Relaxed structures from a DFT study of an adlayer of Me-amd on Ru(10-11)

They can include metastable forms and reference structures, such as a clean host or a free molecule. Learned potentials proposed many of the starting structures, and made any amorphous part.

A slab (C8H18N4Ru96), relaxed in rev-vdW-DF2 with the first 48 atoms held:
126
Lattice="12.7002 0 0 -2.2867 12.4927 0 0 0 25" pbc="T T F"
Ru -0.196 1.928 6
Ru 6.154 1.928 6
Ru 1.54 4.01 6
Ru 7.89 4.01 6
Ru 3.275 6.092 6
Ru 9.625 6.092 6
Ru -1.339 8.174 6
Ru 5.011 8.174 6
Ru 0.396 10.256 6
Ru 6.746 10.256 6
Ru 2.132 12.338 6
Ru 8.482 12.338 6
Ru 2.401 1.528 6.343
Ru 8.751 1.528 6.343
Ru 4.136 3.61 6.343
Ru 10.486 3.61 6.343
Ru -0.478 5.692 6.343
Ru 5.872 5.692 6.343
Ru 1.257 7.774 6.343
Ru 7.607 7.774 6.343
Ru 2.993 9.856 6.343
Ru 9.343 9.856 6.343
Ru -1.622 11.938 6.343
Ru 4.728 11.938 6.343
Ru 4.419 1.61 8.058
Ru 10.769 1.61 8.058
Ru -0.196 3.692 8.058
Ru 6.154 3.692 8.058
Ru 1.54 5.774 8.058
Ru 7.89 5.774 8.058
Ru 3.275 7.856 8.058
Ru 9.625 7.856 8.058
Ru -1.339 9.939 8.058
Ru 5.011 9.939 8.058
Ru 0.396 12.021 8.058
Ru 6.746 12.021 8.058
Ru 0.665 1.21 8.401
Ru 7.015 1.21 8.401
Ru 2.401 3.292 8.401
Ru 8.751 3.292 8.401
Ru 4.136 5.374 8.401
Ru 10.486 5.374 8.401
Ru -0.478 7.456 8.401
Ru 5.872 7.456 8.401
Ru 1.257 9.539 8.401
Ru 7.607 9.539 8.401
Ru 2.993 11.621 8.401
Ru 9.343 11.621 8.401
Ru 2.679 1.306 10.113
Ru 4.404 3.377 10.111
Ru 6.147 5.463 10.139
Ru 7.886 7.552 10.113
Ru 9.611 9.624 10.111
Ru -1.346 11.709 10.139
Ru 9.018 1.294 10.155
Ru 10.764 3.389 10.155
Ru -0.209 5.467 10.164
Ru 1.524 7.541 10.155
Ru 3.271 9.635 10.155
Ru 4.998 11.714 10.164
Ru 5.262 0.907 10.492
Ru 11.608 0.911 10.47
Ru 0.654 2.987 10.475
Ru 7.006 2.974 10.491
Ru 2.385 5.066 10.474
Ru 8.749 5.064 10.49
Ru 4.115 7.157 10.469
Ru 10.468 7.153 10.492
Ru -0.488 9.221 10.49
Ru 5.861 9.234 10.475
Ru 1.255 11.31 10.489
Ru 7.592 11.312 10.474
Ru 0.988 0.955 12.131
Ru 2.71 3.035 12.131
Ru 9.071 3.024 12.128
Ru 4.446 5.107 12.131
Ru 6.194 7.201 12.131
Ru 1.578 9.27 12.127
Ru 7.917 9.282 12.131
Ru 9.653 11.353 12.131
Ru 7.317 0.947 12.2
Ru 10.8 5.119 12.198
Ru -0.176 7.193 12.198
Ru 3.308 11.364 12.196
Ru 9.918 0.561 12.423
Ru 11.647 2.633 12.424
Ru 0.693 4.715 12.434
Ru 6.992 4.759 12.4
Ru 2.424 6.808 12.423
Ru 4.154 8.879 12.423
Ru -0.501 11.005 12.4
Ru 5.9 10.962 12.434
Ru 5.278 2.709 12.547
Ru 10.486 8.955 12.548
Ru 3.499 0.566 12.554
Ru 8.705 6.814 12.552
N 6.328 1.575 13.946
N 9.998 5.955 13.949
N -1.159 7.822 13.945
N 2.506 12.195 13.948
C 5.045 1.059 14.272
C 10.256 7.313 14.271
H 8.063 2.496 14.635
H 9.401 4.08 14.626
H 0.587 8.721 14.637
H 1.933 10.312 14.625
C 9.556 5.082 15.045
C -0.377 8.397 15.05
C 2.069 11.317 15.044
C 7.108 2.153 15.05
H 3.292 1.357 15.494
C 4.356 1.625 15.5
H 4.414 2.721 15.495
H 6.599 3.004 15.53
H 8.618 5.425 15.51
H 8.504 7.626 15.492
C 9.571 7.885 15.498
H 9.637 8.98 15.491
H -0.875 9.26 15.519
H 1.124 11.647 15.502
H 7.316 1.373 15.804
H 10.349 5.021 15.812
H -0.186 7.62 15.811
H 2.858 11.27 15.815
H 4.81 1.25 16.435
H 10.021 7.508 16.434

A slab (C8H18N4Ru96), relaxed in rev-vdW-DF2 with the first 48 atoms held:
126
Lattice="12.7002 0 0 -2.2867 12.4927 0 0 0 25" pbc="T T F"
Ru -0.196 1.928 6
Ru 6.154 1.928 6
Ru 1.54 4.01 6
Ru 7.89 4.01 6
Ru 3.275 6.092 6
Ru 9.625 6.092 6
Ru -1.339 8.174 6
Ru 5.011 8.174 6
Ru 0.396 10.256 6
Ru 6.746 10.256 6
Ru 2.132 12.338 6
Ru 8.482 12.338 6
Ru 2.401 1.528 6.343
Ru 8.751 1.528 6.343
Ru 4.136 3.61 6.343
Ru 10.486 3.61 6.343
Ru -0.478 5.692 6.343
Ru 5.872 5.692 6.343
Ru 1.257 7.774 6.343
Ru 7.607 7.774 6.343
Ru 2.993 9.856 6.343
Ru 9.343 9.856 6.343
Ru -1.622 11.938 6.343
Ru 4.728 11.938 6.343
Ru 4.419 1.61 8.058
Ru 10.769 1.61 8.058
Ru -0.196 3.692 8.058
Ru 6.154 3.692 8.058
Ru 1.54 5.774 8.058
Ru 7.89 5.774 8.058
Ru 3.275 7.856 8.058
Ru 9.625 7.856 8.058
Ru -1.339 9.939 8.058
Ru 5.011 9.939 8.058
Ru 0.396 12.021 8.058
Ru 6.746 12.021 8.058
Ru 0.665 1.21 8.401
Ru 7.015 1.21 8.401
Ru 2.401 3.292 8.401
Ru 8.751 3.292 8.401
Ru 4.136 5.374 8.401
Ru 10.486 5.374 8.401
Ru -0.478 7.456 8.401
Ru 5.872 7.456 8.401
Ru 1.257 9.539 8.401
Ru 7.607 9.539 8.401
Ru 2.993 11.621 8.401
Ru 9.343 11.621 8.401
Ru 2.67 1.29 10.115
Ru 4.414 3.381 10.142
Ru 6.152 5.467 10.117
Ru 7.874 7.54 10.107
Ru 9.62 9.624 10.138
Ru -1.343 11.717 10.106
Ru 9.027 1.307 10.151
Ru 10.758 3.387 10.166
Ru -0.214 5.462 10.155
Ru 1.537 7.567 10.166
Ru 3.264 9.628 10.154
Ru 4.994 11.707 10.155
Ru 5.268 0.891 10.491
Ru 11.617 0.908 10.471
Ru 0.652 2.985 10.473
Ru 7.014 2.978 10.488
Ru 2.38 5.074 10.474
Ru 8.733 5.069 10.493
Ru 4.125 7.149 10.47
Ru 10.478 7.137 10.493
Ru -0.483 9.235 10.499
Ru 5.859 9.231 10.467
Ru 1.243 11.305 10.499
Ru 7.59 11.319 10.467
Ru 0.991 0.941 12.137
Ru 7.333 0.942 12.126
Ru 2.715 3.018 12.132
Ru 4.458 5.122 12.134
Ru -0.157 7.187 12.131
Ru 6.186 7.196 12.127
Ru 7.909 9.274 12.129
Ru 9.651 11.367 12.128
Ru 9.067 3.031 12.194
Ru 10.78 5.109 12.202
Ru 3.311 11.385 12.2
Ru 1.561 9.275 12.279
Ru 9.91 0.552 12.419
Ru 11.666 2.627 12.433
Ru 5.253 2.675 12.406
Ru 0.682 4.724 12.419
Ru 2.417 6.795 12.429
Ru 4.188 8.873 12.42
Ru 10.455 8.924 12.401
Ru 5.902 10.975 12.421
Ru 3.524 0.589 12.528
Ru 8.748 6.879 12.543
Ru -0.54 11.014 12.512
Ru 6.976 4.723 12.564
N 9.767 5.72 13.943
N 2.284 11.903 13.946
N 8.257 3.822 13.954
N 0.641 10.123 13.987
C 1.955 10.545 14.219
C 8.49 5.18 14.274
H 7.619 1.942 14.601
H -1.196 6.641 14.642
H 5.355 1.187 14.706
H -1.016 9.053 14.675
C 7.807 2.934 15.036
C -0.014 9.328 15.038
C 5.193 0.158 15.054
C 10.558 6.268 15.056
H 3.811 10.077 15.218
H 0.536 8.403 15.272
H 2.613 8.775 15.273
C 2.739 9.862 15.323
H 3.88 12.228 15.351
H 6.886 3.294 15.522
H 6.737 5.474 15.499
C 7.8 5.745 15.503
H 7.855 6.841 15.493
H 10.043 7.093 15.575
H 8.608 2.838 15.79
H 10.786 5.464 15.778
H 4.514 0.181 15.923
H -0.127 9.94 15.95
H 2.41 10.21 16.32
H 8.257 5.373 16.438

A slab (C12H27N6Ru96), relaxed in rev-vdW-DF2 with the first 48 atoms held:
141
Lattice="12.7002 0 0 -2.2867 12.4927 0 0 0 25" pbc="T T F"
Ru -0.196 1.928 6
Ru 6.154 1.928 6
Ru 1.54 4.01 6
Ru 7.89 4.01 6
Ru 3.275 6.092 6
Ru 9.625 6.092 6
Ru -1.339 8.174 6
Ru 5.011 8.174 6
Ru 0.396 10.256 6
Ru 6.746 10.256 6
Ru 2.132 12.338 6
Ru 8.482 12.338 6
Ru 2.401 1.528 6.343
Ru 8.751 1.528 6.343
Ru 4.136 3.61 6.343
Ru 10.486 3.61 6.343
Ru -0.478 5.692 6.343
Ru 5.872 5.692 6.343
Ru 1.257 7.774 6.343
Ru 7.607 7.774 6.343
Ru 2.993 9.856 6.343
Ru 9.343 9.856 6.343
Ru -1.622 11.938 6.343
Ru 4.728 11.938 6.343
Ru 4.419 1.61 8.058
Ru 10.769 1.61 8.058
Ru -0.196 3.692 8.058
Ru 6.154 3.692 8.058
Ru 1.54 5.774 8.058
Ru 7.89 5.774 8.058
Ru 3.275 7.856 8.058
Ru 9.625 7.856 8.058
Ru -1.339 9.939 8.058
Ru 5.011 9.939 8.058
Ru 0.396 12.021 8.058
Ru 6.746 12.021 8.058
Ru 0.665 1.21 8.401
Ru 7.015 1.21 8.401
Ru 2.401 3.292 8.401
Ru 8.751 3.292 8.401
Ru 4.136 5.374 8.401
Ru 10.486 5.374 8.401
Ru -0.478 7.456 8.401
Ru 5.872 7.456 8.401
Ru 1.257 9.539 8.401
Ru 7.607 9.539 8.401
Ru 2.993 11.621 8.401
Ru 9.343 11.621 8.401
Ru 2.679 1.316 10.132
Ru 10.757 3.376 10.143
Ru -0.202 5.474 10.112
Ru 6.136 5.463 10.109
Ru 7.889 7.551 10.142
Ru 3.245 9.616 10.146
Ru 9.636 9.63 10.117
Ru -1.356 11.705 10.106
Ru 9.023 1.298 10.162
Ru 4.412 3.389 10.153
Ru 1.525 7.54 10.153
Ru 5.009 11.71 10.152
Ru 5.275 0.901 10.478
Ru 11.616 0.9 10.466
Ru 0.657 3 10.482
Ru 6.989 2.985 10.495
Ru 8.727 5.048 10.486
Ru 2.387 5.075 10.502
Ru 4.131 7.149 10.469
Ru 10.482 7.131 10.471
Ru -0.487 9.229 10.497
Ru 5.853 9.241 10.464
Ru 1.234 11.312 10.486
Ru 7.607 11.308 10.476
Ru 0.978 0.939 12.123
Ru 10.812 5.083 12.116
Ru 6.213 7.213 12.112
Ru 7.957 9.291 12.133
Ru 3.295 11.348 12.114
Ru 9.671 11.363 12.129
Ru 7.35 0.911 12.182
Ru 9.03 3.019 12.198
Ru 2.735 3.068 12.213
Ru 4.485 5.13 12.161
Ru -0.183 7.169 12.168
Ru 1.546 9.245 12.216
Ru 9.933 0.542 12.436
Ru 3.534 0.603 12.389
Ru 11.612 2.615 12.405
Ru 8.749 6.84 12.395
Ru 4.148 8.917 12.399
Ru 5.89 10.937 12.424
Ru 0.615 4.662 12.518
Ru 7.073 4.806 12.518
Ru -0.452 11.054 12.525
Ru 5.31 2.62 12.588
Ru 2.432 6.794 12.575
Ru 10.483 8.893 12.566
N 7.956 3.577 13.94
N 0.455 9.839 13.947
N 6.532 1.601 13.965
N 1.992 4.044 13.95
N 3.662 5.827 13.977
N -1.012 7.907 13.972
C 6.698 2.964 14.277
C 2.359 5.394 14.293
C -0.816 9.267 14.282
H 11.121 6.016 14.641
H 5.391 6.847 14.585
H 3.684 12.183 14.578
H 1.368 2.182 14.677
H 9.708 4.426 14.682
H 2.198 10.708 14.688
C 6.066 0.693 15.018
C 4.395 6.607 14.989
C 11.078 7.053 15.004
C 1.63 3.169 15.081
C 8.759 4.048 15.079
C 1.233 10.364 15.08
H 10.024 7.314 15.195
H 3.889 7.555 15.233
H 5.092 0.994 15.438
H 4.951 3.223 15.517
C 6.019 3.483 15.528
C 1.708 5.966 15.535
H 1.765 7.062 15.529
H 10.132 9.531 15.518
C -1.513 9.83 15.507
H -1.486 10.927 15.478
H 6.097 4.574 15.563
H 8.261 4.855 15.643
H 0.649 5.687 15.557
H 0.731 11.206 15.585
H 0.768 3.552 15.651
H 6.818 0.645 15.825
H 2.493 3.056 15.764
H 8.976 3.204 15.759
H 1.419 9.56 15.816
H 4.512 6.017 15.915
H -1.057 7.13 15.949
H 6.471 3.069 16.448
H -1.04 9.488 16.446
H 2.186 5.595 16.461

A slab (C12H27N6Ru96), relaxed in rev-vdW-DF2 with the first 48 atoms held:
141
Lattice="12.7002 0 0 -2.2867 12.4927 0 0 0 25" pbc="T T F"
Ru -0.196 1.928 6
Ru 6.154 1.928 6
Ru 1.54 4.01 6
Ru 7.89 4.01 6
Ru 3.275 6.092 6
Ru 9.625 6.092 6
Ru -1.339 8.174 6
Ru 5.011 8.174 6
Ru 0.396 10.256 6
Ru 6.746 10.256 6
Ru 2.132 12.338 6
Ru 8.482 12.338 6
Ru 2.401 1.528 6.343
Ru 8.751 1.528 6.343
Ru 4.136 3.61 6.343
Ru 10.486 3.61 6.343
Ru -0.478 5.692 6.343
Ru 5.872 5.692 6.343
Ru 1.257 7.774 6.343
Ru 7.607 7.774 6.343
Ru 2.993 9.856 6.343
Ru 9.343 9.856 6.343
Ru -1.622 11.938 6.343
Ru 4.728 11.938 6.343
Ru 4.419 1.61 8.058
Ru 10.769 1.61 8.058
Ru -0.196 3.692 8.058
Ru 6.154 3.692 8.058
Ru 1.54 5.774 8.058
Ru 7.89 5.774 8.058
Ru 3.275 7.856 8.058
Ru 9.625 7.856 8.058
Ru -1.339 9.939 8.058
Ru 5.011 9.939 8.058
Ru 0.396 12.021 8.058
Ru 6.746 12.021 8.058
Ru 0.665 1.21 8.401
Ru 7.015 1.21 8.401
Ru 2.401 3.292 8.401
Ru 8.751 3.292 8.401
Ru 4.136 5.374 8.401
Ru 10.486 5.374 8.401
Ru -0.478 7.456 8.401
Ru 5.872 7.456 8.401
Ru 1.257 9.539 8.401
Ru 7.607 9.539 8.401
Ru 2.993 11.621 8.401
Ru 9.343 11.621 8.401
Ru 2.679 1.316 10.132
Ru 10.758 3.377 10.143
Ru -0.202 5.474 10.112
Ru 6.136 5.464 10.109
Ru 7.889 7.551 10.142
Ru 3.246 9.616 10.145
Ru 9.635 9.63 10.116
Ru -1.356 11.705 10.106
Ru 9.023 1.298 10.162
Ru 4.412 3.39 10.152
Ru 1.525 7.539 10.152
Ru 5.009 11.711 10.151
Ru 5.275 0.902 10.479
Ru 11.616 0.9 10.467
Ru 0.657 3 10.482
Ru 6.989 2.986 10.495
Ru 8.727 5.049 10.486
Ru 2.387 5.075 10.502
Ru 4.131 7.148 10.47
Ru 10.483 7.133 10.472
Ru -0.487 9.229 10.497
Ru 5.853 9.241 10.464
Ru 1.235 11.312 10.486
Ru 7.606 11.309 10.475
Ru 0.978 0.938 12.123
Ru 10.812 5.085 12.117
Ru 6.213 7.213 12.112
Ru 7.956 9.291 12.133
Ru 3.296 11.348 12.114
Ru 9.671 11.363 12.129
Ru 7.35 0.913 12.182
Ru 9.032 3.02 12.196
Ru 2.735 3.067 12.211
Ru 4.484 5.13 12.162
Ru -0.182 7.171 12.169
Ru 1.549 9.244 12.213
Ru 9.933 0.543 12.436
Ru 3.535 0.603 12.389
Ru 11.613 2.615 12.405
Ru 8.75 6.841 12.396
Ru 4.15 8.917 12.399
Ru 5.89 10.938 12.424
Ru 0.614 4.664 12.518
Ru 7.072 4.807 12.52
Ru -0.452 11.053 12.526
Ru 5.31 2.622 12.586
Ru 2.432 6.794 12.576
Ru 10.481 8.897 12.563
N 7.968 3.582 13.939
N 1.99 4.036 13.948
N 0.473 9.845 13.945
N 6.536 1.614 13.965
N 3.656 5.824 13.978
N -1.01 7.924 13.97
C 6.708 2.977 14.276
C 2.355 5.385 14.293
C -0.801 9.284 14.281
H 11.1 6.042 14.638
H 5.381 6.846 14.588
H 3.678 12.201 14.582
H 1.365 2.172 14.669
H 9.723 4.43 14.676
H 2.219 10.711 14.677
C 6.073 0.709 15.022
C 4.386 6.602 14.991
C 11.082 7.077 15.008
C 1.628 3.158 15.075
C 8.773 4.057 15.075
C 1.255 10.373 15.073
H 10.038 7.357 15.222
H 3.877 7.548 15.239
H 5.106 1.017 15.452
H 4.965 3.245 15.522
C 6.034 3.498 15.529
C 1.702 5.953 15.536
H 1.755 7.05 15.532
H 10.147 9.569 15.513
C -1.494 9.854 15.505
H -1.454 10.951 15.478
H 0.766 3.54 15.647
H 6.119 4.59 15.564
H 8.278 4.87 15.634
H 0.643 5.672 15.557
H 0.757 11.219 15.575
H 6.835 0.655 15.822
H 2.492 3.043 15.758
H 8.988 3.217 15.76
H 1.44 9.571 15.812
H 4.505 6.009 15.915
H -1.033 7.139 15.943
H 6.487 3.082 16.447
H -1.028 9.504 16.445
H 2.179 5.582 16.462

A slab (C12H27N6Ru96), relaxed in rev-vdW-DF2 with the first 48 atoms held:
141
Lattice="12.7002 0 0 -2.2867 12.4927 0 0 0 25" pbc="T T F"
Ru -0.196 1.928 6
Ru 6.154 1.928 6
Ru 1.54 4.01 6
Ru 7.89 4.01 6
Ru 3.275 6.092 6
Ru 9.625 6.092 6
Ru -1.339 8.174 6
Ru 5.011 8.174 6
Ru 0.396 10.256 6
Ru 6.746 10.256 6
Ru 2.132 12.338 6
Ru 8.482 12.338 6
Ru 2.401 1.528 6.343
Ru 8.751 1.528 6.343
Ru 4.136 3.61 6.343
Ru 10.486 3.61 6.343
Ru -0.478 5.692 6.343
Ru 5.872 5.692 6.343
Ru 1.257 7.774 6.343
Ru 7.607 7.774 6.343
Ru 2.993 9.856 6.343
Ru 9.343 9.856 6.343
Ru -1.622 11.938 6.343
Ru 4.728 11.938 6.343
Ru 4.419 1.61 8.058
Ru 10.769 1.61 8.058
Ru -0.196 3.692 8.058
Ru 6.154 3.692 8.058
Ru 1.54 5.774 8.058
Ru 7.89 5.774 8.058
Ru 3.275 7.856 8.058
Ru 9.625 7.856 8.058
Ru -1.339 9.939 8.058
Ru 5.011 9.939 8.058
Ru 0.396 12.021 8.058
Ru 6.746 12.021 8.058
Ru 0.665 1.21 8.401
Ru 7.015 1.21 8.401
Ru 2.401 3.292 8.401
Ru 8.751 3.292 8.401
Ru 4.136 5.374 8.401
Ru 10.486 5.374 8.401
Ru -0.478 7.456 8.401
Ru 5.872 7.456 8.401
Ru 1.257 9.539 8.401
Ru 7.607 9.539 8.401
Ru 2.993 11.621 8.401
Ru 9.343 11.621 8.401
Ru 2.687 1.3 10.136
Ru 4.423 3.379 10.123
Ru 6.135 5.47 10.104
Ru 7.874 7.558 10.145
Ru 3.258 9.632 10.106
Ru 9.626 9.626 10.131
Ru -1.352 11.711 10.107
Ru 5.01 11.704 10.131
Ru 9.012 1.294 10.156
Ru 10.751 3.377 10.154
Ru -0.197 5.461 10.152
Ru 1.532 7.552 10.154
Ru 5.289 0.889 10.487
Ru 11.618 0.906 10.467
Ru 0.651 2.987 10.468
Ru 6.992 2.998 10.487
Ru 2.397 5.061 10.471
Ru 8.73 5.063 10.49
Ru 10.476 7.137 10.48
Ru 4.131 7.157 10.487
Ru -0.509 9.233 10.485
Ru 5.84 9.252 10.482
Ru 1.242 11.292 10.486
Ru 7.611 11.308 10.485
Ru 0.986 0.953 12.13
Ru 2.745 3.036 12.132
Ru 4.457 5.1 12.121
Ru 10.808 5.093 12.123
Ru 3.314 11.327 12.108
Ru 9.697 11.37 12.114
Ru 7.342 0.904 12.193
Ru 9.032 3.022 12.194
Ru -0.156 7.174 12.17
Ru 6.19 7.22 12.188
Ru 1.553 9.263 12.193
Ru 7.966 9.28 12.18
Ru 3.533 0.591 12.393
Ru 9.932 0.578 12.415
Ru 11.646 2.635 12.42
Ru 0.689 4.697 12.426
Ru 2.406 6.777 12.418
Ru 8.757 6.822 12.402
Ru 7.043 4.805 12.529
Ru 4.088 8.854 12.522
Ru -0.452 11.048 12.523
Ru 5.275 2.64 12.568
Ru 10.51 8.866 12.593
Ru 5.904 10.965 12.577
N 7.984 3.602 13.94
N 5.436 8.158 13.94
N 0.481 9.849 13.934
N 6.506 1.68 13.96
N -0.942 7.881 13.966
N 7.091 9.948 13.97
C 6.717 3.036 14.281
C -0.766 9.238 14.291
C 5.803 9.492 14.307
H 8.793 11.021 14.535
H 11.26 5.956 14.595
H 4.711 6.313 14.604
H 2.191 10.804 14.622
H 3.56 12.302 14.573
H 9.733 4.479 14.655
C 5.965 0.81 15.009
C 11.299 6.968 15.021
C 5.008 7.278 15.04
C 1.268 10.393 15.049
C 7.854 10.675 14.993
C 8.778 4.126 15.062
H 4.986 1.151 15.385
H 10.301 7.231 15.409
H 7.318 11.558 15.375
H 4.973 3.327 15.524
C 6.041 3.579 15.525
H 6.121 4.672 15.546
H -1.461 10.845 15.549
H 8.281 4.964 15.579
H 4.145 7.681 15.595
H 10.253 9.376 15.632
C -1.42 9.748 15.559
H 4.104 9.818 15.593
C 5.18 10.029 15.579
H 5.308 11.115 15.643
H 0.741 11.196 15.591
H 5.849 7.117 15.741
H 8.984 3.317 15.785
H 1.53 9.584 15.755
H 8.087 10 15.836
H 6.678 0.754 15.853
H -0.671 6.968 15.851
H 6.498 3.178 16.449
H -0.873 9.422 16.463
H 5.636 9.576 16.478

A slab (C12H27N6Ru96), relaxed in rev-vdW-DF2 with the first 48 atoms held:
141
Lattice="12.7002 0 0 -2.2867 12.4927 0 0 0 25" pbc="T T F"
Ru -0.196 1.928 6
Ru 6.154 1.928 6
Ru 1.54 4.01 6
Ru 7.89 4.01 6
Ru 3.275 6.092 6
Ru 9.625 6.092 6
Ru -1.339 8.174 6
Ru 5.011 8.174 6
Ru 0.396 10.256 6
Ru 6.746 10.256 6
Ru 2.132 12.338 6
Ru 8.482 12.338 6
Ru 2.401 1.528 6.343
Ru 8.751 1.528 6.343
Ru 4.136 3.61 6.343
Ru 10.486 3.61 6.343
Ru -0.478 5.692 6.343
Ru 5.872 5.692 6.343
Ru 1.257 7.774 6.343
Ru 7.607 7.774 6.343
Ru 2.993 9.856 6.343
Ru 9.343 9.856 6.343
Ru -1.622 11.938 6.343
Ru 4.728 11.938 6.343
Ru 4.419 1.61 8.058
Ru 10.769 1.61 8.058
Ru -0.196 3.692 8.058
Ru 6.154 3.692 8.058
Ru 1.54 5.774 8.058
Ru 7.89 5.774 8.058
Ru 3.275 7.856 8.058
Ru 9.625 7.856 8.058
Ru -1.339 9.939 8.058
Ru 5.011 9.939 8.058
Ru 0.396 12.021 8.058
Ru 6.746 12.021 8.058
Ru 0.665 1.21 8.401
Ru 7.015 1.21 8.401
Ru 2.401 3.292 8.401
Ru 8.751 3.292 8.401
Ru 4.136 5.374 8.401
Ru 10.486 5.374 8.401
Ru -0.478 7.456 8.401
Ru 5.872 7.456 8.401
Ru 1.257 9.539 8.401
Ru 7.607 9.539 8.401
Ru 2.993 11.621 8.401
Ru 9.343 11.621 8.401
Ru 2.684 1.321 10.144
Ru 10.758 3.379 10.139
Ru -0.197 5.471 10.109
Ru 6.133 5.462 10.108
Ru 1.533 7.53 10.115
Ru 3.264 9.618 10.148
Ru 9.631 9.622 10.15
Ru 9.022 1.305 10.161
Ru 4.412 3.389 10.15
Ru 7.886 7.538 10.15
Ru -1.343 11.703 10.157
Ru 5.01 11.706 10.151
Ru 5.279 0.89 10.472
Ru 11.606 0.893 10.484
Ru 0.651 2.987 10.486
Ru 6.996 2.985 10.491
Ru 2.389 5.063 10.496
Ru 8.731 5.051 10.485
Ru 4.138 7.145 10.478
Ru 10.485 7.14 10.471
Ru -0.474 9.22 10.479
Ru 5.867 9.247 10.482
Ru 1.245 11.316 10.472
Ru 7.589 11.326 10.504
Ru 0.972 0.947 12.127
Ru 7.32 0.94 12.143
Ru 10.822 5.121 12.127
Ru -0.162 7.184 12.129
Ru 6.218 7.193 12.123
Ru 1.565 9.244 12.138
Ru 7.936 9.274 12.13
Ru 3.286 11.335 12.115
Ru 9.678 11.343 12.14
Ru 2.743 3.046 12.207
Ru 9.032 3.037 12.185
Ru 4.462 5.127 12.173
Ru 3.528 0.556 12.405
Ru 11.616 2.65 12.398
Ru 8.778 6.843 12.415
Ru 4.135 8.909 12.405
Ru 10.496 8.899 12.428
Ru -0.46 10.985 12.429
Ru 9.947 0.535 12.514
Ru 0.616 4.709 12.537
Ru 7.062 4.794 12.522
Ru 5.913 10.934 12.51
Ru 5.312 2.619 12.591
Ru 2.408 6.84 12.558
N 7.975 3.576 13.944
N 1.947 3.948 13.947
N 6.533 1.603 13.963
N 3.536 5.787 13.968
C 6.722 2.96 14.291
C 2.245 5.304 14.281
N 10.007 0.235 14.543
N 6.203 10.968 14.545
H 3.493 12.222 14.523
H 1.29 2.087 14.634
H 5.232 6.819 14.62
H 11.093 2.014 14.729
H 9.686 4.546 14.659
H 4.563 9.686 14.736
C 6.023 0.694 14.996
C 4.255 6.516 15.025
C 1.531 3.073 15.055
C 8.757 4.125 15.067
C 7.078 11.749 15.194
C 10.923 1.084 15.301
C 5.453 9.983 15.321
H 11.906 0.599 15.441
H 3.715 7.419 15.351
H 5.112 1.078 15.482
H 4.98 3.226 15.54
C 6.05 3.478 15.546
H 0.483 5.617 15.483
C 1.549 5.877 15.503
H 1.61 6.973 15.499
H 6.051 9.073 15.509
H 0.647 3.458 15.588
H 6.133 4.569 15.585
H 8.222 4.927 15.601
H 6.805 0.528 15.76
H 2.365 2.955 15.772
H 9.009 3.32 15.78
H 4.409 5.861 15.9
H 10.514 1.374 16.285
H 5.089 10.388 16.281
H 1.99 5.501 16.444
H 6.504 3.058 16.463
C 7.39 11.49 16.652
H 7.207 10.443 16.915
H 8.443 11.706 16.866
H 6.778 12.117 17.323
